Relaxed structures from a DFT study of randomly placed interstitial O atoms in Ir (Fm-3m); 5.8 per 100 lattice sites

They can include metastable forms, forms that only their symmetry keeps from distorting, and reference structures, such as a clean host or a free molecule. Many lattices were held, and may come from another functional. Learned potentials proposed many of the starting structures, and made any amorphous part.

A periodic cell (208 Ir and 12 O atoms), relaxed in PBEsol with the lattice free:
220
Lattice="3.9064 -9.7107 9.7152 3.8969 -7.7764 -11.6621 13.6483 5.8249 0.008" pbc="T T T"
Ir 3.914 -7.766 -11.66
Ir 5.828 -7.725 -9.76
Ir 7.755 -5.864 -9.765
Ir 17.465 -3.867 -9.761
Ir 13.62 -3.9 -9.705
Ir 9.646 -3.836 -9.695
Ir 15.59 -1.953 -9.68
Ir 11.486 -5.725 -9.5
Ir 5.656 -9.538 -7.956
Ir 11.883 -7.962 -7.95
Ir 9.503 -5.675 -7.875
Ir 3.815 -7.729 -7.827
Ir 5.827 -5.791 -7.822
Ir 13.617 -5.838 -7.786
Ir 17.546 -5.8 -7.774
Ir 15.56 -3.887 -7.781
Ir 15.522 -0.056 -7.755
Ir 7.796 -7.818 -7.735
Ir 11.674 -3.858 -7.709
Ir 7.724 -3.829 -7.749
Ir 13.61 -1.992 -7.74
O 6.742 -10.707 -6.817
O 10.745 -6.789 -6.834
Ir 5.688 -7.631 -6.012
Ir 8.183 -9.794 -5.855
Ir 15.529 -5.793 -5.88
Ir 17.518 -3.856 -5.881
Ir 9.821 -11.734 -5.782
Ir 11.716 -9.734 -5.833
Ir 17.493 -7.79 -5.783
Ir 13.661 -7.746 -5.848
Ir 3.832 -5.895 -5.833
Ir 7.757 -5.83 -5.823
Ir 5.817 -3.886 -5.812
Ir 9.748 -3.87 -5.819
Ir 13.647 -3.847 -5.813
Ir 15.566 -1.956 -5.82
Ir 7.918 -1.914 -5.824
Ir 11.687 -1.934 -5.808
Ir 13.615 -0.033 -5.815
Ir 15.534 1.852 -5.823
Ir 5.651 -11.824 -5.652
Ir 11.859 -5.675 -5.658
Ir 9.676 -7.855 -5.607
O 6.818 -8.765 -4.86
Ir 6.006 -1.793 -4.07
Ir 15.415 -11.512 -4.041
Ir 19.664 -7.964 -3.991
Ir 17.289 -5.699 -4.028
Ir 3.722 -4.077 -4.033
Ir 9.755 -13.581 -3.87
Ir 7.797 -11.654 -3.913
Ir 11.732 -11.687 -3.885
Ir 13.6 -9.675 -3.897
Ir 17.529 -9.738 -3.854
Ir 3.895 -7.794 -3.885
Ir 11.74 -7.768 -3.902
Ir 5.836 -5.838 -3.871
Ir 9.792 -5.768 -3.873
Ir 7.797 -3.87 -3.923
Ir 15.544 -3.83 -3.902
Ir 9.778 -1.927 -3.865
Ir 13.628 -1.936 -3.878
Ir 15.546 -0.054 -3.871
Ir 7.859 0.025 -3.873
Ir 11.698 0.011 -3.887
Ir 13.656 1.921 -3.882
Ir 9.823 -9.735 -3.822
Ir 15.58 -7.79 -3.837
Ir 13.697 -5.839 -3.848
Ir 11.702 -3.834 -3.845
Ir 5.651 -9.878 -3.747
Ir 7.926 -7.579 -3.694
O 18.439 -6.859 -2.926
O 4.856 -2.918 -2.933
Ir 9.759 -15.546 -1.995
Ir 11.719 -13.594 -1.99
Ir 7.833 -9.637 -1.976
Ir 9.871 -7.778 -1.951
Ir 11.739 -5.856 -1.986
Ir 1.945 -3.876 -1.955
Ir 13.704 -3.882 -1.987
Ir 9.785 -3.837 -1.959
Ir 7.751 -1.976 -2.025
Ir 5.771 -0.035 -1.985
Ir 9.782 0.058 -1.98
Ir 7.825 -13.567 -1.911
Ir 13.632 -11.679 -1.949
Ir 5.994 -11.583 -1.854
Ir 9.767 -11.634 -1.937
Ir 15.539 -9.79 -1.947
Ir 11.738 -9.748 -1.936
Ir 19.544 -9.688 -1.929
Ir 5.832 -7.789 -1.942
Ir 13.661 -7.793 -1.948
Ir 15.614 -5.862 -1.919
Ir 3.894 -5.849 -1.935
Ir 7.886 -5.758 -1.939
Ir 17.437 -3.889 -1.929
Ir 11.724 -1.926 -1.92
Ir 15.585 -1.95 -1.949
Ir 13.664 -0.016 -1.937
Ir 11.77 1.893 -1.936
Ir 13.657 3.882 -1.944
Ir 15.428 -13.792 -1.756
Ir 17.703 -11.509 -1.807
Ir 17.364 -7.983 -1.764
Ir 5.98 -4.075 -1.824
Ir 3.723 -1.81 -1.779
Ir 9.897 -13.731 -0.167
Ir 11.897 -4.042 -0.17
Ir 9.613 -1.778 -0.183
Ir 7.584 -0.139 -0.18
Ir 7.709 -11.424 -0.088
Ir 5.627 -9.806 -0.121
Ir 7.997 -7.598 -0.143
Ir 13.73 -5.889 -0.053
Ir 9.903 2.088 -0.13
Ir 7.795 -15.514 -0.023
Ir 15.608 -11.681 -0.006
Ir 11.683 -11.643 0.012
Ir 9.776 -9.677 0.013
Ir 13.66 -9.748 0.004
Ir 3.872 -7.767 0.005
Ir 11.743 -7.822 -0.038
Ir 15.566 -7.826 0.041
Ir 19.495 -7.777 0.002
Ir 5.835 -5.885 0.039
Ir 17.504 -5.888 0.02
Ir 9.824 -5.748 0.011
Ir 3.864 -3.893 -0.014
Ir 7.799 -3.882 -0.027
Ir 15.596 -3.893 0.015
Ir 1.898 -1.952 0.044
Ir 5.779 -2.007 -0.017
Ir 13.659 -1.935 0.006
Ir 3.881 0.014 0.046
Ir 11.719 0.003 0.011
Ir 15.581 0.021 -0.025
Ir 5.794 1.891 0.007
Ir 13.65 1.941 0.015
Ir 11.72 3.932 -0.014
Ir 17.556 -9.77 0.093
O 8.808 -12.611 1.016
O 6.833 -8.715 0.987
O 10.775 -2.906 0.984
O 8.749 0.95 0.992
Ir 11.899 -5.994 1.755
Ir 7.762 -1.947 1.842
Ir 5.893 -11.662 1.899
Ir 13.669 -11.658 1.935
Ir 15.614 -9.744 1.949
Ir 11.771 -9.65 1.936
Ir 17.536 -7.812 1.905
Ir 9.784 -7.735 1.937
Ir 7.743 -5.906 1.949
Ir 3.829 -5.819 1.881
Ir 15.623 -5.846 1.947
Ir 5.863 -3.899 1.887
Ir 13.625 -3.926 1.881
Ir 1.948 -3.841 1.945
Ir 15.59 -1.896 1.894
Ir 11.696 1.961 1.928
Ir 13.729 -7.812 1.961
Ir 9.383 -3.914 1.966
Ir 17.519 -3.891 1.955
Ir 3.891 -1.943 1.953
Ir 5.828 0.006 1.956
Ir 13.711 0.076 1.96
Ir 7.632 -13.764 2.085
Ir 9.962 -11.487 2.138
Ir 7.965 -9.859 2.131
Ir 5.654 -7.635 2.129
Ir 11.954 -1.819 2.147
Ir 9.974 -0.192 2.054
O 10.811 -4.874 2.93
Ir 17.713 -5.992 3.72
Ir 4.063 -4.031 3.73
Ir 15.439 -3.707 3.709
Ir 5.922 -1.937 3.806
Ir 7.787 -11.728 3.931
Ir 5.837 -9.745 3.899
Ir 13.682 -9.714 3.874
Ir 9.837 -9.607 3.916
Ir 3.846 -7.775 3.938
Ir 7.778 -7.827 3.896
Ir 15.622 -7.799 3.872
Ir 11.723 -7.747 3.881
Ir 13.678 -5.82 3.86
Ir 7.75 -3.899 3.947
Ir 9.819 -2.052 3.889
Ir 15.634 0.047 3.902
Ir 11.747 0.072 3.947
Ir 9.61 -5.997 4.045
Ir 5.913 -5.835 3.956
Ir 13.722 -1.806 3.969
Ir 11.935 -3.726 4.06
O 16.617 -4.81 4.814
Ir 5.846 -11.67 5.827
Ir 7.794 -9.732 5.822
Ir 13.641 -7.797 5.756
Ir 5.905 -7.743 5.849
Ir 3.936 -5.819 5.805
Ir 11.71 -5.804 5.812
Ir 9.727 -3.919 5.787
Ir 15.622 -1.986 5.843
Ir 9.771 -7.804 5.896
Ir 15.547 -6.019 5.908
Ir 7.805 -5.855 5.886
Ir 13.73 -3.902 5.882
Ir 11.69 -1.86 5.851
Ir 4.07 -9.545 5.999
Ir 13.782 -5.969 7.614
Ir 5.868 -9.689 7.808
Ir 3.968 -7.751 7.84
Ir 7.818 -7.777 7.779
Ir 11.705 -7.776 7.78
Ir 9.774 -5.831 7.787
Ir 15.626 -3.889 7.795
O 12.637 -4.868 8.762

A periodic cell (208 Ir and 12 O atoms), relaxed in PBEsol with the lattice free:
220
Lattice="3.8935 -7.7875 -11.6739 -11.6865 3.8855 -7.7792 7.7841 11.6592 -3.8776" pbc="T T T"
Ir -1.967 3.889 -21.39
Ir -0.015 5.81 -21.406
Ir -5.809 -1.957 -19.484
Ir -3.872 -0.007 -19.454
Ir -1.957 1.939 -19.46
Ir -0.061 3.898 -19.491
Ir 1.93 5.847 -19.515
Ir -3.919 3.939 -19.403
Ir -1.962 5.824 -19.439
Ir 5.827 5.759 -19.395
Ir -0.012 7.759 -19.438
Ir 4.003 1.808 -17.672
Ir 1.791 4.05 -17.699
Ir -1.91 -0.012 -17.56
Ir -0.007 1.898 -17.575
Ir -5.863 -3.903 -17.538
Ir -7.768 -1.954 -17.51
Ir -5.883 0.033 -17.517
Ir -3.909 1.945 -17.524
Ir 5.845 3.814 -17.497
Ir -1.99 3.889 -17.503
Ir -3.964 5.83 -17.512
Ir 3.846 5.815 -17.537
Ir -0.067 5.853 -17.501
Ir 1.926 7.736 -17.485
Ir -1.966 7.801 -17.515
Ir -0.03 9.629 -17.492
Ir -1.895 11.609 -17.495
Ir -4.111 -1.866 -17.417
O 2.875 2.901 -16.514
Ir 0.123 3.726 -15.768
Ir -3.753 -0.126 -15.721
Ir -6.021 2.114 -15.744
Ir 5.713 5.725 -15.742
Ir -2.131 5.985 -15.715
Ir -3.931 -3.911 -15.575
Ir -1.947 -2.019 -15.574
Ir 1.962 -2.005 -15.59
Ir -0.07 -0.069 -15.596
Ir -7.791 0 -15.582
Ir 3.901 -0.028 -15.559
Ir -2.015 1.919 -15.616
Ir 1.925 5.808 -15.556
Ir -3.933 7.812 -15.551
Ir 0.062 -3.937 -15.529
Ir -5.885 -1.96 -15.52
Ir 5.822 1.977 -15.474
Ir -3.911 3.881 -15.543
Ir 7.732 3.921 -15.548
Ir -5.83 5.827 -15.528
Ir 3.848 7.74 -15.549
Ir -0.025 7.761 -15.545
Ir -1.952 9.705 -15.549
Ir 1.917 9.672 -15.485
Ir 1.775 1.71 -15.413
Ir 3.982 3.992 -15.331
O -4.938 0.951 -14.603
O -0.96 4.875 -14.606
O 6.82 6.82 -14.562
Ir -0.212 2.071 -13.762
Ir 2.025 -3.953 -13.684
Ir 4.002 -2.011 -13.685
Ir -0.007 -1.908 -13.672
Ir 2.137 -0.226 -13.717
Ir -2.064 -0.029 -13.696
Ir -7.801 1.946 -13.657
Ir 0.012 -5.842 -13.615
Ir -1.954 -3.913 -13.633
Ir -3.926 -1.985 -13.635
Ir 5.798 0.051 -13.586
Ir 3.853 1.944 -13.583
Ir 7.748 1.962 -13.553
Ir -5.853 3.892 -13.622
Ir 1.899 3.877 -13.605
Ir 5.876 3.928 -13.553
Ir 9.8 3.879 -13.553
Ir -3.894 5.839 -13.631
Ir 3.877 5.863 -13.556
Ir -5.787 7.715 -13.605
Ir -1.933 7.763 -13.619
Ir 1.967 7.789 -13.58
Ir -3.842 9.7 -13.642
Ir -0.02 9.692 -13.585
Ir 3.797 9.75 -13.584
Ir -1.969 11.655 -13.594
Ir -6.038 -0.191 -13.458
Ir 7.968 5.658 -13.459
Ir 7.63 -1.757 -13.442
Ir -3.841 2.055 -13.42
Ir -2.105 3.811 -13.414
Ir 0.17 5.974 -13.444
Ir 5.619 7.892 -13.425
O 1.026 0.993 -12.659
Ir 2.166 -2.102 -11.879
Ir 0.179 -3.736 -11.844
Ir -0.397 0.008 -11.754
Ir -5.621 9.85 -11.778
Ir 3.891 -7.783 -11.67
Ir 1.968 -5.839 -11.668
Ir 3.97 -3.937 -11.666
Ir -2.016 -2.036 -11.7
Ir -7.856 -0.037 -11.653
Ir -3.951 -0.024 -11.659
Ir 3.899 0.019 -11.655
Ir -9.701 1.93 -11.733
Ir -5.936 1.903 -11.714
Ir 5.827 1.981 -11.667
Ir -7.782 3.878 -11.685
Ir -0.008 3.855 -11.66
Ir 3.957 3.944 -11.654
Ir -5.855 5.843 -11.652
Ir -1.96 5.831 -11.684
Ir 7.846 7.664 -11.676
Ir -3.853 7.761 -11.676
Ir -0.019 11.656 -11.657
Ir 5.813 -1.948 -11.644
Ir -2.039 1.975 -11.567
Ir 7.794 3.856 -11.607
Ir -3.961 3.98 -11.634
Ir 1.983 5.811 -11.612
Ir 9.776 5.819 -11.623
Ir 5.86 5.859 -11.642
Ir -0.022 7.778 -11.631
Ir 3.839 7.776 -11.583
Ir -1.895 9.679 -11.648
Ir 1.879 9.684 -11.648
Ir -1.998 13.561 -11.645
Ir 2.141 2.103 -11.503
Ir -3.706 11.526 -11.478
O 0.998 -0.975 -10.748
O -6.814 8.786 -10.662
Ir -4.132 2.102 -9.875
Ir 1.976 -3.903 -9.772
Ir 3.842 -1.93 -9.799
Ir -1.889 -0.229 -9.823
Ir 5.834 0.058 -9.764
Ir -7.827 1.897 -9.76
Ir 0 1.89 -9.75
Ir -9.701 3.946 -9.756
Ir -0.038 5.816 -9.767
Ir -5.909 0.006 -9.732
Ir 3.961 1.996 -9.664
Ir -5.909 3.93 -9.712
Ir -1.954 3.882 -9.714
Ir 1.941 3.885 -9.696
Ir 5.853 3.902 -9.713
Ir -7.741 5.843 -9.698
Ir -3.814 5.808 -9.727
Ir 3.892 5.82 -9.704
Ir 7.79 5.843 -9.707
Ir -1.919 7.762 -9.732
Ir 1.9 7.752 -9.718
Ir 5.894 7.769 -9.74
Ir -3.847 9.697 -9.662
Ir 0 9.703 -9.688
Ir 3.864 9.736 -9.704
Ir -1.892 11.634 -9.671
Ir 1.888 11.648 -9.679
Ir -0.016 13.591 -9.708
Ir -0.127 -2.154 -9.587
Ir 2.102 0.176 -9.582
Ir -5.611 7.683 -9.603
O -2.969 1.001 -8.761
Ir 3.986 7.868 -7.977
Ir 1.979 -1.955 -7.857
Ir -7.944 3.694 -7.929
Ir 1.779 5.714 -7.936
Ir -5.632 5.938 -7.88
Ir -0.008 -0.02 -7.8
Ir -5.877 1.939 -7.767
Ir -3.887 3.869 -7.766
Ir -0.004 3.905 -7.789
Ir 3.904 3.888 -7.773
Ir -1.943 5.817 -7.764
Ir 5.854 5.793 -7.816
Ir -0.018 7.724 -7.797
Ir -3.79 7.785 -7.751
Ir 7.798 7.785 -7.771
Ir -1.919 9.726 -7.756
Ir 1.962 9.698 -7.8
Ir -1.995 -1.92 -7.724
Ir -4.132 -0.126 -7.663
Ir 3.883 0.048 -7.741
Ir 1.944 1.975 -7.731
Ir -1.789 2.1 -7.659
Ir 3.898 11.646 -7.745
Ir 0.015 11.657 -7.735
Ir 5.727 9.618 -7.58
O -6.807 4.813 -6.807
O 2.936 6.748 -6.768
Ir 0.18 -2.121 -6.024
Ir -2.114 0.137 -6.011
Ir 5.682 7.603 -5.984
Ir 7.955 9.88 -5.987
Ir 3.896 1.915 -5.854
Ir 1.943 3.895 -5.863
Ir 1.939 -0.013 -5.841
Ir -3.904 1.93 -5.811
Ir 0.029 1.947 -5.82
Ir -1.933 3.906 -5.813
Ir -3.878 5.792 -5.809
Ir 0.015 5.835 -5.839
Ir -1.933 7.759 -5.822
Ir 3.856 9.722 -5.77
Ir 5.853 11.68 -5.806
Ir 4.069 5.606 -5.673
Ir -5.699 3.721 -5.634
Ir 1.87 7.899 -5.625
O -0.946 -0.979 -4.915
O 6.813 8.753 -4.848
Ir 3.775 3.708 -4
Ir -1.918 1.928 -3.9
Ir 1.972 1.942 -3.884
Ir 0.049 3.893 -3.918
Ir 2.003 5.815 -3.886
Ir 3.904 7.778 -3.87
Ir 0.141 0.194 -3.78
Ir 5.676 9.886 -3.709
Ir 0.013 1.976 -1.918
Ir 1.992 3.876 -1.948

A periodic cell (208 Ir and 12 O atoms), relaxed in PBEsol with the lattice free:
220
Lattice="0.0037 11.7016 -7.7848 -0.0042 -7.776 -11.6396 -15.561 -0.006 -0.0016" pbc="T T T"
Ir -11.704 3.93 -19.392
O -0.947 2.888 -18.472
Ir -3.955 1.73 -17.594
Ir -5.815 3.797 -17.557
Ir -7.797 1.897 -17.526
Ir -13.614 3.911 -17.476
Ir -1.935 4.303 -17.533
Ir -11.677 1.982 -17.441
Ir -9.77 3.93 -17.436
Ir -15.386 1.766 -17.308
O -2.889 2.93 -16.493
Ir -7.611 3.738 -15.722
Ir -9.893 6.03 -15.708
Ir -15.534 3.838 -15.582
Ir -13.602 5.828 -15.558
Ir -13.601 -1.902 -15.528
Ir -9.707 -1.922 -15.532
Ir -5.825 -1.926 -15.496
Ir -15.504 -0.063 -15.485
Ir -11.64 0.004 -15.539
Ir -7.764 0.01 -15.538
Ir -3.862 -0.014 -15.515
Ir -5.785 1.91 -15.549
Ir -13.57 1.95 -15.49
Ir -9.7 1.97 -15.544
Ir -11.668 3.919 -15.534
Ir -5.876 5.931 -15.522
Ir -1.754 1.79 -15.381
Ir -4.05 4.078 -15.385
Ir -1.761 5.698 -15.403
O -8.752 4.872 -14.599
Ir -11.691 1.954 -13.655
Ir -1.761 7.645 -13.747
Ir -13.633 -3.888 -13.619
Ir -9.703 -3.849 -13.582
Ir -1.94 -3.822 -13.612
Ir -11.643 -1.887 -13.556
Ir -7.763 -1.908 -13.583
Ir -3.886 -1.914 -13.565
Ir -0.024 -1.93 -13.615
Ir -13.578 0.008 -13.584
Ir -9.664 0.034 -13.639
Ir -5.827 0.016 -13.598
Ir -1.937 -0.033 -13.57
Ir -3.88 1.949 -13.607
Ir -7.767 1.967 -13.611
Ir -1.947 3.831 -13.579
Ir -13.598 3.867 -13.589
Ir -5.884 3.917 -13.577
Ir -15.498 5.732 -13.605
Ir -11.69 5.82 -13.607
Ir -3.892 5.92 -13.553
Ir -13.604 7.771 -13.648
Ir -5.833 -3.869 -13.544
Ir -15.519 1.934 -13.547
Ir -7.624 6.005 -13.47
Ir -9.883 3.755 -13.444
Ir -15.391 -7.553 -11.752
Ir -13.754 -2.065 -11.817
Ir -11.502 0.185 -11.815
Ir -15.408 7.601 -11.826
Ir -13.559 -5.752 -11.657
Ir -9.758 -5.788 -11.651
Ir -5.885 -5.839 -11.662
Ir -1.942 -5.704 -11.671
Ir -15.555 -3.89 -11.688
Ir -7.758 -3.889 -11.664
Ir -11.639 -3.848 -11.673
Ir -9.708 -1.904 -11.673
Ir -5.824 -1.929 -11.659
Ir -1.945 -1.891 -11.675
Ir -15.539 0.011 -11.658
Ir -7.766 0.026 -11.655
Ir -3.883 0.029 -11.67
Ir -5.835 1.962 -11.683
Ir -1.963 1.95 -11.657
Ir -7.81 3.922 -11.676
Ir -3.877 3.883 -11.687
Ir -9.799 5.829 -11.679
Ir -1.939 5.82 -11.673
Ir -8.022 7.735 -11.725
Ir -11.73 7.767 -11.659
Ir -3.889 -3.873 -11.646
Ir -13.625 1.938 -11.645
Ir -9.667 1.946 -11.628
Ir -11.725 3.878 -11.625
Ir -0.016 3.878 -11.641
Ir -13.588 5.781 -11.645
Ir -5.844 5.803 -11.613
Ir -7.94 -7.633 -11.478
Ir -4.037 7.637 -11.465
O -12.624 -0.948 -10.674
O -0.979 8.738 -10.686
O -6.721 8.796 -10.646
Ir -4.097 -5.973 -9.84
Ir -11.709 -5.805 -9.753
Ir -9.646 -3.872 -9.776
Ir -1.787 -3.705 -9.841
Ir -3.887 -1.972 -9.755
Ir -7.785 -1.932 -9.764
Ir -5.803 0.035 -9.761
Ir -1.898 0.02 -9.768
Ir -7.832 1.967 -9.765
Ir -5.875 3.908 -9.772
Ir -9.764 3.95 -9.768
Ir -3.862 9.792 -9.83
Ir -15.494 -5.749 -9.707
Ir -5.856 -3.87 -9.701
Ir -13.578 -3.849 -9.744
Ir -15.504 -1.891 -9.726
Ir -9.74 -0.001 -9.723
Ir -11.724 1.962 -9.748
Ir -3.9 1.971 -9.749
Ir -0.053 1.988 -9.722
Ir -13.666 3.889 -9.715
Ir -1.953 3.892 -9.714
Ir -3.915 5.689 -9.691
Ir -11.72 5.829 -9.717
Ir -0.009 5.841 -9.72
Ir -7.821 5.858 -9.743
Ir -9.864 7.738 -9.7
Ir -13.65 7.806 -9.716
Ir -11.725 9.744 -9.701
Ir -8.231 9.703 -9.728
Ir -7.783 -5.812 -9.647
Ir -11.487 -2.098 -9.56
Ir -13.778 0.179 -9.559
Ir -2.13 7.551 -9.599
Ir -15.402 9.919 -9.553
Ir -5.714 7.566 -9.511
O -6.795 10.702 -8.801
O -2.94 -4.839 -8.711
Ir -3.713 -0.076 -7.994
Ir -2.094 9.536 -7.966
Ir -7.685 -0.082 -7.949
Ir -9.924 2.129 -7.937
Ir -6.016 2.127 -7.935
Ir -15.499 -3.858 -7.812
Ir -7.814 -3.856 -7.754
Ir -1.911 -1.964 -7.769
Ir -13.629 -1.94 -7.801
Ir -5.892 -1.906 -7.818
Ir -11.688 -0.048 -7.814
Ir -13.686 2.006 -7.775
Ir -1.947 1.992 -7.798
Ir -11.739 3.945 -7.775
Ir -7.819 3.94 -7.842
Ir -0.004 3.904 -7.756
Ir -13.631 5.861 -7.783
Ir -9.773 5.896 -7.814
Ir -11.707 7.802 -7.761
Ir -7.832 7.798 -7.82
Ir 0 7.809 -7.776
Ir -3.857 11.611 -7.812
Ir -11.748 -3.904 -7.736
Ir -9.705 -1.943 -7.719
Ir -0.045 0.021 -7.738
Ir -3.89 3.871 -7.743
Ir -5.856 5.759 -7.721
Ir -1.901 5.777 -7.713
Ir -3.879 7.609 -7.699
Ir -5.711 9.5 -7.688
Ir -13.582 9.746 -7.722
Ir -9.802 9.738 -7.705
Ir -4.04 -3.701 -7.566
O -8.818 1.025 -6.752
O -4.838 1.041 -6.826
Ir -4.014 -1.674 -6.009
Ir -11.857 1.777 -5.997
Ir -9.58 4.063 -6.012
Ir -9.796 -3.91 -5.858
Ir -1.937 0.118 -5.881
Ir -5.864 -3.807 -5.768
Ir -11.775 -1.999 -5.837
Ir -7.857 -1.969 -5.786
Ir -0.04 -1.954 -5.804
Ir -13.673 -0.055 -5.83
Ir -15.545 1.979 -5.83
Ir -13.6 3.921 -5.822
Ir -5.773 3.936 -5.803
Ir -1.874 3.947 -5.807
Ir -11.657 5.838 -5.836
Ir -3.871 5.812 -5.791
Ir -15.521 5.86 -5.837
Ir -7.751 5.869 -5.815
Ir -5.853 7.701 -5.801
Ir -13.541 7.757 -5.816
Ir -9.741 7.784 -5.821
Ir -1.886 7.768 -5.814
Ir -9.923 -0.184 -5.668
Ir -6.094 -0.013 -5.734
Ir -7.635 2.16 -5.665
Ir -3.697 2.157 -5.667
O -10.659 2.873 -4.891
O -2.918 -2.907 -4.846
Ir -5.607 -1.784 -4.021
Ir -13.66 -1.962 -3.873
Ir -9.89 -2.009 -3.893
Ir -1.911 -1.508 -3.88
Ir -11.731 0 -3.85
Ir -15.487 0.09 -3.882
Ir -3.842 0.175 -3.922
Ir -13.581 1.987 -3.906
Ir -5.782 2.055 -3.87
Ir -15.523 3.935 -3.915
Ir -1.925 5.851 -3.9
Ir -7.805 -0.105 -3.8
Ir -1.859 2.01 -3.848
Ir -7.767 3.955 -3.84
Ir -3.868 3.972 -3.83
Ir -11.764 4.054 -3.755
Ir -9.565 1.743 -3.721
Ir -5.653 0.169 -2.124
Ir -13.56 0.068 -1.96
Ir -15.539 2.034 -1.984
Ir -11.656 1.993 -1.96
Ir -1.878 0.095 -1.874
Ir -7.739 1.931 -1.922
Ir -3.821 2.017 -1.912
Ir -9.822 0 -1.844
